Relaxed structures from a DFT study of Ga on Ti's site at the prismatic ⟨a⟩ edge dislocation in Ti (P63/mmc)

They can include metastable forms and reference structures, such as a clean host or a free molecule. Learned potentials proposed many of the starting structures, and made any amorphous part.

The defect in the dipole's cell (GaTi647), relaxed in PBEsol with the first 420 atoms held:
648
Lattice="39.0903 0 0 1.3669 30.2865 0 0 0 9.1859" pbc="T T T"
Ti 23.411 1.481 0.001
Ti 20.424 1.571 0.001
Ti 2.349 1.72 0.001
Ti 17.387 1.731 0.001
Ti 5.351 1.794 0.001
Ti 8.366 1.8 0.001
Ti 11.387 1.804 0.001
Ti 14.396 1.802 0.001
Ti 24.913 3.932 0.001
Ti 27.893 3.876 0.001
Ti 21.937 4.013 0.001
Ti 36.849 3.979 0.001
Ti 0.764 4.079 0.001
Ti 18.945 4.115 0.001
Ti 3.854 4.269 0.001
Ti 6.862 4.295 0.001
Ti 9.87 4.295 0.001
Ti 12.877 4.305 0.001
Ti 15.878 4.289 0.001
Ti 26.432 6.398 0.001
Ti 29.382 6.362 0.001
Ti 32.337 6.375 0.001
Ti 35.302 6.436 0.001
Ti 23.477 6.478 0.001
Ti 38.282 6.525 0.001
Ti 2.228 6.642 0.002
Ti 20.506 6.574 0.001
Ti 17.483 6.685 0.001
Ti 5.391 6.898 0.001
Ti 8.375 6.884 0.002
Ti 11.351 6.891 0.001
Ti 14.333 6.92 0.001
Ti 27.943 8.894 0.002
Ti 30.827 8.877 0.002
Ti 33.71 8.913 0.002
Ti 25.071 8.961 0.001
Ti 36.578 9 0.001
Ti 22.211 9.059 0.001
Ti 39.423 9.109 0.001
Ti 19.377 9.171 0.001
Ti 3.113 9.296 0.001
Ti 16.602 9.344 0.001
Ti 5.839 9.607 0.001
Ti 8.523 9.632 0
Ti 11.192 9.638 0.001
Ti 13.875 9.627 0
Ti 29.385 11.42 0.002
Ti 32.224 11.43 0.001
Ti 26.554 11.479 0.002
Ti 35.054 11.508 0.001
Ti 23.729 11.575 0.001
Ti 37.869 11.627 0.001
Ti 20.923 11.703 0.001
Ti 1.561 11.802 0.001
Ti 18.141 11.864 0.001
Ti 4.327 12.024 0.001
Ti 15.372 12.058 0
Ti 7.117 12.158 0
Ti 9.85 12.176 0
Ti 12.583 12.172 0
Ti 25.189 14.102 0.001
Ti 22.401 14.231 0.001
Ti 19.621 14.385 0.001
Ti 2.85 14.49 0
Ti 16.836 14.532 0
Ti 5.649 14.619 0
Ti 14.035 14.642 0
Ti 8.451 14.713 0
Ti 11.234 14.721 0
Ti 23.858 16.759 0.001
Ti 21.082 16.904 0.001
Ti 18.288 17.035 0.001
Ti 15.478 17.134 0
Ti 7.008 17.199 0
Ti 12.66 17.216 0
Ti 9.834 17.254 0
Ti 22.557 19.407 0.001
Ti 19.756 19.527 0.001
Ti 16.933 19.626 0.001
Ti 8.393 19.742 0
Ti 14.098 19.705 0
Ti 11.25 19.751 0
Ti 21.252 21.999 0.001
Ti 18.423 22.095 0.001
Ti 6.919 22.209 0
Ti 9.806 22.24 0
Ti 12.693 22.23 0
Ti 15.567 22.177 0
Ti 17.145 24.63 0.001
Ti 20.098 24.551 0.001
Ti 8.299 24.703 0.001
Ti 11.252 24.716 0.001
Ti 14.201 24.69 0
Ti 21.702 26.948 0.001
Ti 6.763 27.138 0.001
Ti 15.732 27.129 0.001
Ti 18.709 27.059 0.001
Ti 9.754 27.17 0.001
Ti 12.748 27.167 0.001
Ti 23.264 29.322 0.001
Ti 20.234 29.476 0.001
Ti 5.241 29.573 0.001
Ti 8.236 29.614 0.001
Ti 11.249 29.623 0.001
Ti 14.257 29.614 0.001
Ti 17.243 29.571 0.001
Ti 21.884 0.766 2.297
Ti 18.854 0.921 2.297
Ti 3.864 1.004 2.298
Ti 6.856 1.041 2.298
Ti 9.875 1.048 2.298
Ti 12.889 1.037 2.298
Ti 15.872 0.995 2.297
Ti 26.385 3.129 2.298
Ti 23.403 3.187 2.298
Ti 20.412 3.292 2.297
Ti 38.373 3.281 2.298
Ti 2.346 3.454 2.298
Ti 5.339 3.489 2.298
Ti 8.357 3.471 2.298
Ti 11.383 3.473 2.298
Ti 14.395 3.491 2.297
Ti 17.376 3.454 2.297
Ti 24.949 5.619 2.298
Ti 27.9 5.572 2.298
Ti 30.854 5.567 2.298
Ti 33.814 5.604 2.298
Ti 22 5.694 2.297
Ti 36.776 5.669 2.298
Ti 0.678 5.772 2.298
Ti 19.022 5.796 2.297
Ti 3.771 5.925 2.298
Ti 6.843 5.861 2.298
Ti 9.865 5.852 2.298
Ti 12.887 5.869 2.298
Ti 15.95 5.94 2.297
Ti 29.377 8.042 2.298
Ti 23.627 8.146 2.298
Ti 26.494 8.072 2.298
Ti 32.266 8.056 2.298
Ti 35.148 8.111 2.298
Ti 20.787 8.239 2.297
Ti 38.002 8.199 2.298
Ti 1.756 8.311 2.298
Ti 7.156 8.42 2.299
Ti 9.861 8.409 2.297
Ti 12.566 8.43 2.298
Ti 17.958 8.35 2.297
Ti 4.507 8.522 2.297
Ti 15.214 8.545 2.297
Ti 27.948 10.547 2.298
Ti 30.805 10.533 2.298
Ti 25.107 10.613 2.298
Ti 33.66 10.571 2.298
Ti 22.278 10.708 2.297
Ti 36.501 10.655 2.298
Ti 19.467 10.822 2.297
Ti 39.325 10.765 2.298
Ti 3.027 10.933 2.298
Ti 8.491 11.031 2.296
Ti 11.216 11.036 2.297
Ti 16.682 10.976 2.297
Ti 5.783 11.106 2.297
Ti 13.925 11.126 2.296
Ti 26.55 13.103 2.298
Ti 23.738 13.198 2.298
Ti 20.94 13.322 2.297
Ti 1.539 13.408 2.297
Ti 18.159 13.468 2.297
Ti 4.312 13.583 2.297
Ti 15.382 13.616 2.296
Ti 7.101 13.678 2.296
Ti 9.845 13.676 2.296
Ti 12.59 13.691 2.296
Ti 25.184 15.696 2.298
Ti 22.398 15.835 2.297
Ti 19.62 15.993 2.297
Ti 16.836 16.133 2.297
Ti 5.642 16.208 2.297
Ti 14.029 16.231 2.296
Ti 8.444 16.283 2.297
Ti 11.225 16.29 2.296
Ti 21.103 18.517 2.297
Ti 18.306 18.656 2.297
Ti 6.988 18.82 2.297
Ti 12.653 18.835 2.297
Ti 15.484 18.76 2.297
Ti 9.82 18.866 2.297
Ti 19.839 21.173 2.297
Ti 16.987 21.277 2.297
Ti 8.358 21.395 2.297
Ti 11.242 21.402 2.297
Ti 14.12 21.357 2.297
Ti 21.61 23.662 2.297
Ti 15.668 23.847 2.297
Ti 18.626 23.76 2.297
Ti 6.816 23.886 2.297
Ti 9.772 23.919 2.297
Ti 12.721 23.905 2.297
Ti 20.179 26.227 2.297
Ti 17.201 26.312 2.297
Ti 8.265 26.399 2.297
Ti 11.247 26.414 2.297
Ti 14.226 26.38 2.297
Ti 21.695 28.668 2.297
Ti 6.75 28.849 2.297
Ti 15.731 28.833 2.297
Ti 18.706 28.764 2.297
Ti 9.744 28.885 2.297
Ti 12.745 28.879 2.297
Ti 23.411 1.481 4.594
Ti 20.424 1.571 4.594
Ti 2.349 1.72 4.594
Ti 17.387 1.73 4.594
Ti 5.351 1.794 4.594
Ti 8.366 1.8 4.594
Ti 11.387 1.803 4.594
Ti 14.396 1.802 4.594
Ti 24.913 3.932 4.594
Ti 27.893 3.875 4.594
Ti 21.937 4.013 4.594
Ti 36.849 3.979 4.594
Ti 0.764 4.079 4.594
Ti 18.945 4.115 4.594
Ti 3.854 4.269 4.594
Ti 6.862 4.295 4.594
Ti 9.87 4.295 4.594
Ti 12.877 4.305 4.594
Ti 15.878 4.289 4.594
Ti 26.432 6.398 4.594
Ti 29.382 6.362 4.594
Ti 32.337 6.375 4.594
Ti 35.302 6.436 4.594
Ti 23.477 6.478 4.594
Ti 38.282 6.525 4.594
Ti 2.228 6.642 4.595
Ti 20.506 6.574 4.594
Ti 17.483 6.685 4.594
Ti 5.39 6.898 4.594
Ti 8.375 6.884 4.595
Ti 11.351 6.89 4.594
Ti 14.332 6.92 4.594
Ti 27.943 8.894 4.594
Ti 30.827 8.877 4.595
Ti 33.71 8.913 4.595
Ti 25.071 8.961 4.594
Ti 36.578 9 4.594
Ti 22.211 9.059 4.594
Ti 39.423 9.109 4.594
Ti 19.377 9.171 4.594
Ti 3.113 9.296 4.594
Ti 16.602 9.344 4.594
Ti 5.839 9.607 4.594
Ti 8.523 9.632 4.593
Ti 11.192 9.638 4.594
Ti 13.875 9.628 4.593
Ti 29.385 11.419 4.595
Ti 32.224 11.43 4.594
Ti 26.554 11.479 4.594
Ti 35.054 11.508 4.594
Ti 23.729 11.575 4.594
Ti 37.869 11.626 4.594
Ti 20.923 11.703 4.594
Ti 1.561 11.802 4.594
Ti 18.142 11.864 4.594
Ti 4.327 12.024 4.593
Ti 15.372 12.058 4.593
Ti 7.117 12.158 4.593
Ti 9.85 12.176 4.593
Ti 12.583 12.172 4.593
Ti 25.189 14.102 4.594
Ti 22.401 14.23 4.594
Ti 19.621 14.385 4.594
Ti 2.85 14.49 4.593
Ti 16.836 14.532 4.593
Ti 5.649 14.619 4.593
Ti 14.035 14.642 4.593
Ti 8.451 14.714 4.593
Ti 11.234 14.721 4.593
Ti 23.858 16.759 4.594
Ti 21.082 16.904 4.594
Ti 18.288 17.035 4.594
Ti 15.478 17.134 4.593
Ti 7.008 17.199 4.593
Ti 12.66 17.216 4.593
Ti 9.834 17.254 4.593
Ti 22.557 19.407 4.594
Ti 19.756 19.527 4.594
Ti 16.933 19.626 4.593
Ti 8.393 19.742 4.593
Ti 14.098 19.705 4.593
Ti 11.25 19.751 4.593
Ti 21.252 21.999 4.594
Ti 18.423 22.095 4.593
Ti 6.919 22.209 4.593
Ti 9.806 22.24 4.593
Ti 12.693 22.23 4.593
Ti 15.567 22.177 4.593
Ti 17.145 24.63 4.593
Ti 20.098 24.551 4.594
Ti 8.299 24.703 4.593
Ti 11.252 24.716 4.593
Ti 14.201 24.69 4.593
Ti 21.702 26.948 4.594
Ti 6.763 27.138 4.594
Ti 15.732 27.129 4.594
Ti 18.709 27.059 4.594
Ti 9.754 27.17 4.594
Ti 12.748 27.167 4.594
Ti 23.264 29.322 4.594
Ti 20.234 29.476 4.594
Ti 5.241 29.573 4.594
Ti 8.236 29.614 4.594
Ti 11.249 29.623 4.594
Ti 14.257 29.615 4.594
Ti 17.243 29.571 4.594
Ti 21.884 0.766 6.89
Ti 18.854 0.92 6.89
Ti 3.864 1.004 6.89
Ti 6.856 1.041 6.891
Ti 9.875 1.048 6.891
Ti 12.889 1.037 6.89
Ti 15.872 0.995 6.89
Ti 26.385 3.129 6.891
Ti 23.403 3.187 6.89
Ti 20.412 3.292 6.89
Ti 38.373 3.281 6.891
Ti 2.346 3.454 6.891
Ti 5.339 3.489 6.891
Ti 8.357 3.471 6.891
Ti 11.383 3.473 6.891
Ti 14.395 3.491 6.89
Ti 17.376 3.454 6.89
Ti 24.949 5.619 6.891
Ti 27.901 5.572 6.891
Ti 30.854 5.567 6.891
Ti 33.814 5.604 6.891
Ti 22 5.694 6.89
Ti 36.776 5.669 6.891
Ti 0.678 5.773 6.891
Ti 19.022 5.796 6.89
Ti 3.771 5.925 6.891
Ti 6.843 5.861 6.89
Ti 9.865 5.852 6.891
Ti 12.887 5.869 6.891
Ti 15.95 5.94 6.89
Ti 29.377 8.042 6.891
Ti 23.627 8.146 6.891
Ti 26.494 8.072 6.891
Ti 32.266 8.056 6.891
Ti 35.148 8.111 6.891
Ti 20.787 8.239 6.89
Ti 38.002 8.199 6.891
Ti 1.756 8.311 6.891
Ti 7.156 8.42 6.893
Ti 9.861 8.409 6.89
Ti 12.566 8.43 6.89
Ti 17.958 8.35 6.89
Ti 4.507 8.522 6.89
Ti 15.214 8.545 6.89
Ti 27.948 10.547 6.891
Ti 30.805 10.533 6.891
Ti 25.107 10.613 6.891
Ti 33.66 10.571 6.891
Ti 22.278 10.708 6.89
Ti 36.501 10.655 6.891
Ti 19.467 10.822 6.89
Ti 39.325 10.765 6.891
Ti 3.027 10.933 6.891
Ti 8.491 11.031 6.889
Ti 11.216 11.037 6.89
Ti 16.682 10.977 6.89
Ti 5.783 11.106 6.89
Ti 13.925 11.126 6.889
Ti 26.55 13.103 6.891
Ti 23.738 13.198 6.891
Ti 20.94 13.322 6.89
Ti 1.539 13.408 6.89
Ti 18.159 13.468 6.89
Ti 4.312 13.583 6.89
Ti 15.382 13.616 6.889
Ti 7.101 13.678 6.889
Ti 9.845 13.676 6.89
Ti 12.59 13.691 6.889
Ti 25.184 15.696 6.891
Ti 22.398 15.835 6.89
Ti 19.62 15.993 6.89
Ti 16.835 16.133 6.89
Ti 5.642 16.209 6.89
Ti 14.029 16.231 6.89
Ti 8.444 16.283 6.89
Ti 11.226 16.29 6.89
Ti 21.103 18.517 6.89
Ti 18.306 18.656 6.89
Ti 6.988 18.82 6.89
Ti 12.653 18.835 6.89
Ti 15.484 18.76 6.89
Ti 9.82 18.866 6.89
Ti 19.839 21.173 6.89
Ti 16.987 21.277 6.89
Ti 8.358 21.395 6.89
Ti 11.242 21.402 6.89
Ti 14.12 21.357 6.89
Ti 21.61 23.662 6.89
Ti 15.668 23.847 6.89
Ti 18.626 23.76 6.89
Ti 6.816 23.886 6.89
Ti 9.772 23.919 6.89
Ti 12.721 23.905 6.89
Ti 20.179 26.227 6.89
Ti 17.201 26.312 6.89
Ti 8.265 26.399 6.89
Ti 11.247 26.414 6.89
Ti 14.226 26.38 6.89
Ti 21.695 28.668 6.89
Ti 6.75 28.849 6.89
Ti 15.731 28.832 6.89
Ti 18.706 28.764 6.89
Ti 9.744 28.885 6.89
Ti 12.745 28.879 6.89
Ti 26.392 1.415 0
Ti 29.382 1.395 -0.001
Ti 32.386 1.42 0.006
Ti 38.376 1.548 0.001
Ti 30.873 3.87 0.001
Ti 33.863 3.911 0.001
Ti 27.993 14.013 0.002
Ti 30.792 13.974 0.002
Ti 33.587 14.031 0.003
Ti 36.382 14.147 0
Ti 39.161 14.314 0
Ti 26.633 16.628 0.003
Ti 29.412 16.567 0.004
Ti 32.153 16.582 0.004
Ti 34.916 16.668 0.003
Ti 1.381 16.985 0
Ti 4.19 17.103 0.001
Ti 28.071 19.152 0.001
Ti 30.776 19.227 0.009
Ti 33.472 19.224 0.002
Ti 25.33 19.263 -0.001
Ti 38.983 19.465 0.009
Ti 2.71 19.585 0
Ti 5.546 19.679 0
Ti 26.782 21.738 0.003
Ti 29.429 21.847 0.004
Ti 34.755 21.793 0.042
Ti 24.063 21.889 0.001
Ti 4.045 22.137 0.001
Ti 26.212 24.339 0.002
Ti 23.087 24.453 0.001
Ti 38.445 24.472 0.014
Ti 5.337 24.654 0
Ti 24.746 26.786 0.001
Ti 33.791 26.826 0.032
Ti 39.845 26.957 0.001
Ti 3.767 27.071 0.003
Ti 29.252 29.22 0.004
Ti 26.253 29.251 0
Ti 35.275 29.273 0
Ti 38.266 29.31 0.004
Ti 2.232 29.474 0
Ti 24.878 0.681 2.298
Ti 27.877 0.653 2.298
Ti 30.882 0.667 2.297
Ti 33.906 0.699 2.298
Ti 36.898 0.768 2.298
Ti 0.866 0.931 2.298
Ti 29.377 3.108 2.298
Ti 32.375 3.134 2.298
Ti 35.37 3.18 2.298
Ti 29.374 13.04 2.298
Ti 32.209 13.048 2.297
Ti 35.034 13.131 2.297
Ti 37.843 13.248 2.297
Ti 30.786 15.545 2.298
Ti 27.983 15.595 2.298
Ti 33.586 15.615 2.297
Ti 36.378 15.736 2.297
Ti 39.157 15.911 2.297
Ti 2.841 16.088 2.297
Ti 29.413 18.084 2.297
Ti 32.149 18.093 2.297
Ti 26.641 18.169 2.298
Ti 34.909 18.201 2.297
Ti 23.877 18.346 2.297
Ti 37.664 18.396 2.297
Ti 1.353 18.598 2.297
Ti 4.16 18.731 2.297
Ti 28.115 20.615 2.298
Ti 30.778 20.633 2.296
Ti 33.414 20.664 2.297
Ti 25.406 20.859 2.297
Ti 36.142 20.87 2.297
Ti 22.655 21.05 2.297
Ti 38.88 21.128 2.297
Ti 2.615 21.24 2.297
Ti 5.48 21.336 2.297
Ti 27.804 23.348 2.298
Ti 30.792 23.392 2.298
Ti 33.764 23.41 2.297
Ti 24.656 23.555 2.298
Ti 36.825 23.583 2.297
Ti 39.942 23.712 2.297
Ti 3.843 23.813 2.297
Ti 26.257 25.976 2.298
Ti 29.264 25.977 2.297
Ti 32.267 25.96 2.297
Ti 35.291 26 2.297
Ti 23.178 26.124 2.297
Ti 38.349 26.168 2.297
Ti 2.281 26.262 2.297
Ti 5.278 26.345 2.297
Ti 24.734 28.516 2.297
Ti 27.736 28.463 2.297
Ti 30.772 28.466 2.297
Ti 33.77 28.514 2.297
Ti 36.772 28.52 2.297
Ti 39.849 28.691 2.298
Ti 3.762 28.787 2.297
Ti 26.392 1.416 4.596
Ti 29.383 1.395 4.596
Ti 32.386 1.42 4.589
Ti 35.379 1.47 4.597
Ti 38.376 1.548 4.594
Ti 30.873 3.87 4.595
Ti 33.863 3.911 4.594
Ti 27.993 14.013 4.594
Ti 30.792 13.974 4.593
Ti 33.587 14.031 4.592
Ti 36.382 14.147 4.595
Ti 39.161 14.314 4.594
Ti 26.633 16.628 4.593
Ti 29.412 16.567 4.592
Ti 32.154 16.581 4.591
Ti 34.916 16.668 4.592
Ti 37.688 16.822 4.596
Ti 1.381 16.985 4.593
Ti 4.19 17.103 4.593
Ti 28.071 19.153 4.596
Ti 30.776 19.225 4.584
Ti 33.472 19.225 4.592
Ti 25.33 19.263 4.596
Ti 36.206 19.312 4.605
Ti 38.983 19.465 4.585
Ti 2.71 19.585 4.594
Ti 5.546 19.679 4.594
Ti 26.782 21.738 4.589
Ti 29.43 21.847 4.591
Ti 34.755 21.793 4.554
Ti 24.063 21.889 4.594
Ti 32.1 21.863 4.613
Ti 37.462 21.923 4.601
Ti 1.199 22.04 4.596
Ti 4.045 22.137 4.593
Ti 26.212 24.338 4.593
Ti 29.28 24.403 4.597
Ti 32.312 24.424 4.618
Ti 35.284 24.387 4.602
Ti 23.087 24.452 4.593
Ti 38.444 24.472 4.581
Ti 2.367 24.577 4.596
Ti 5.337 24.654 4.594
Ti 24.746 26.786 4.595
Ti 27.75 26.773 4.6
Ti 30.787 26.797 4.6
Ti 33.791 26.826 4.563
Ti 36.771 26.789 4.609
Ti 39.845 26.956 4.594
Ti 3.767 27.071 4.592
Ti 29.252 29.22 4.591
Ti 32.265 29.248 4.598
Ti 26.253 29.251 4.595
Ti 35.275 29.273 4.595
Ti 38.265 29.309 4.591
Ti 2.232 29.474 4.596
Ti 27.881 0.648 6.891
Ti 24.877 0.681 6.891
Ti 30.898 0.67 6.891
Ti 33.892 0.697 6.891
Ti 36.9 0.764 6.891
Ti 0.867 0.932 6.891
Ti 29.375 3.108 6.891
Ti 32.377 3.13 6.891
Ti 35.372 3.182 6.891
Ti 29.373 13.038 6.891
Ti 32.209 13.045 6.891
Ti 35.033 13.13 6.891
Ti 37.843 13.25 6.89
Ti 30.782 15.539 6.891
Ti 27.98 15.591 6.891
Ti 33.583 15.603 6.89
Ti 36.376 15.741 6.89
Ti 39.157 15.913 6.89
Ti 2.841 16.09 6.89
Ti 29.409 18.071 6.89
Ti 32.146 18.07 6.89
Ti 26.638 18.163 6.891
Ti 34.886 18.195 6.89
Ti 23.875 18.347 6.89
Ti 37.665 18.414 6.89
Ti 1.345 18.602 6.89
Ti 4.157 18.73 6.89
Ti 28.102 20.612 6.891
Ti 30.74 20.57 6.888
Ti 33.377 20.583 6.89
Ti 25.407 20.865 6.89
Ti 36.086 20.922 6.89
Ti 22.654 21.05 6.89
Ti 38.867 21.098 6.89
Ti 2.615 21.241 6.89
Ti 5.479 21.336 6.89
Ti 27.802 23.345 6.89
Ti 30.763 23.341 6.89
Ga 33.826 23.328 6.89
Ti 24.655 23.557 6.891
Ti 36.906 23.602 6.89
Ti 39.924 23.713 6.89
Ti 3.841 23.808 6.89
Ti 26.261 25.97 6.891
Ti 29.296 25.96 6.89
Ti 32.343 25.98 6.89
Ti 35.217 25.99 6.89
Ti 23.177 26.124 6.89
Ti 38.362 26.148 6.89
Ti 2.286 26.266 6.89
Ti 5.276 26.345 6.89
Ti 24.74 28.513 6.89
Ti 27.748 28.465 6.89
Ti 30.766 28.47 6.89
Ti 33.781 28.482 6.89
Ti 36.782 28.533 6.89
Ti 39.841 28.689 6.89
Ti 3.763 28.785 6.89
Ti 35.379 1.47 9.184
Ti 37.688 16.822 9.184
Ti 36.206 19.312 9.175
Ti 32.1 21.865 9.174
Ti 37.462 21.923 9.181
Ti 1.199 22.04 9.184
Ti 29.28 24.403 9.183
Ti 32.312 24.424 9.163
Ti 35.285 24.387 9.179
Ti 2.367 24.577 9.184
Ti 27.75 26.773 9.181
Ti 30.787 26.796 9.18
Ti 36.772 26.789 9.172
Ti 32.266 29.248 9.182
